Relaxed crystal structures

La3NiGeS7 (P1), relaxed in r2SCAN:
{"group": "P1", "cell": {"a": 5.9, "b": 10.365, "c": 10.37, "alpha": 60.1, "beta": 89.9, "gamma": 89.94}, "sites": [["La", "1a", 0, 0, 0], ["La", "1a", 0.0003, 0.5125, 0.8931], ["La", "1a", 0.0037, 0.409, 0.4834], ["La", "1a", 0.5053, 0.8693, 0.7718], ["La", "1a", 0.506, 0.2864, 0.2523], ["La", "1a", 0.5058, 0.7653, 0.3548], ["Ni", "1a", 0.071, 0.6421, 0.121], ["Ni", "1a", 0.4962, 0.64, 0.1278], ["Ge", "1a", 0.4169, 0.307, 0.793], ["Ge", "1a", 0.9239, 0.9736, 0.4603], ["S", "1a", 0.0221, 0.7246, 0.2826], ["S", "1a", 0.0229, 0.8012, 0.8784], ["S", "1a", 0.0238, 0.3966, 0.2143], ["S", "1a", 0.2701, 0.1623, 0.7129], ["S", "1a", 0.2702, 0.2269, 0.0184], ["S", "1a", 0.2711, 0.5323, 0.6485], ["S", "1a", 0.2934, 0.9735, 0.4592], ["S", "1a", 0.5171, 0.5539, 0.9677], ["S", "1a", 0.5179, 0.8866, 0.0394], ["S", "1a", 0.5188, 0.4801, 0.3732], ["S", "1a", 0.7742, 0.118, 0.5406], ["S", "1a", 0.7764, 0.0541, 0.2351], ["S", "1a", 0.7756, 0.7482, 0.6038], ["S", "1a", 0.7874, 0.3068, 0.7927]]}

NiCu8Ge3 (P63), relaxed in r2SCAN:
{"group": "P6_3", "cell": {"a": 6.923, "c": 7.401}, "sites": [["Cu", "6c", 0.3129, 0.023, 0.076], ["Cu", "6c", 0.3595, 0.0071, 0.4118], ["Cu", "2a", 0, 0, 0.3485], ["Ni", "2b", "1/3", "2/3", 0.0991], ["Cu", "2b", "1/3", "2/3", 0.7391], ["Ge", "6c", 0.352, 0.0281, 0.7435]]}

NiCu8P3 (P63), relaxed in r2SCAN:
{"group": "P6_3", "cell": {"a": 6.799, "c": 7.222}, "sites": [["Cu", "6c", 0.2728, -0.0042, 0.076], ["Cu", "6c", 0.3759, -0.0093, 0.4244], ["Cu", "2a", 0, 0, 0.3267], ["Ni", "2b", "1/3", "2/3", 0.2008], ["Cu", "2b", "1/3", "2/3", 0.6885], ["P", "6c", 0.3382, 0.0078, 0.748]]}

Ni7Cu5 (P63), relaxed in r2SCAN:
{"group": "P6_3", "cell": {"a": 4.301, "c": 16.297}, "sites": [["Cu", "2a", 0, 0, 0], ["Ni", "2b", "1/3", "2/3", 0.0014], ["Cu", "2b", "1/3", "2/3", 0.5], ["Ni", "6c", 0.333, -0.0035, 0.1252], ["Ni", "6c", 0.6671, 0.0005, 0.2464], ["Cu", "6c", 0.3345, 0.0012, 0.3735]]}

Ni7Cu4Zn (P63), relaxed in r2SCAN:
{"group": "P6_3", "cell": {"a": 4.314, "c": 16.362}, "sites": [["Zn", "2a", 0, 0, 0], ["Ni", "2b", "1/3", "2/3", 0.0002], ["Cu", "2b", "1/3", "2/3", 0.4992], ["Ni", "6c", 0.3336, -0.004, 0.1248], ["Ni", "6c", 0.6684, 0.0011, 0.2457], ["Cu", "6c", 0.3351, 0.0007, 0.3718]]}

Ni4Cu7Zn (P63), relaxed in r2SCAN:
{"group": "P6_3", "cell": {"a": 4.338, "c": 16.457}, "sites": [["Zn", "2a", 0, 0, 0], ["Ni", "2b", "1/3", "2/3", -0.0007], ["Cu", "2b", "1/3", "2/3", 0.4986], ["Ni", "6c", 0.3357, -0.0019, 0.1222], ["Cu", "6c", 0.6671, -0.0004, 0.2459], ["Cu", "6c", 0.3358, 0.0012, 0.3726]]}

Ni4Cu7Ga (P63), relaxed in r2SCAN:
{"group": "P6_3", "cell": {"a": 4.343, "c": 16.502}, "sites": [["Ga", "2a", 0, 0, 0.001], ["Ni", "2b", "1/3", "2/3", -0.0024], ["Cu", "2b", "1/3", "2/3", 0.4971], ["Ni", "6c", 0.3361, -0.0011, 0.1213], ["Cu", "6c", 0.6669, -0.0008, 0.2448], ["Cu", "6c", 0.3349, 0.0009, 0.371]]}

Ni5Cu6Ga (P63), relaxed in r2SCAN:
{"group": "P6_3", "cell": {"a": 4.327, "c": 16.469}, "sites": [["Ni", "2a", 0, 0, -0.0018], ["Ga", "2b", "1/3", "2/3", 0.0006], ["Ni", "2b", "1/3", "2/3", 0.498], ["Ni", "6c", 0.3329, 0.0024, 0.1213], ["Cu", "6c", 0.6664, 0.0004, 0.2453], ["Cu", "6c", 0.3312, -0.0019, 0.372]]}
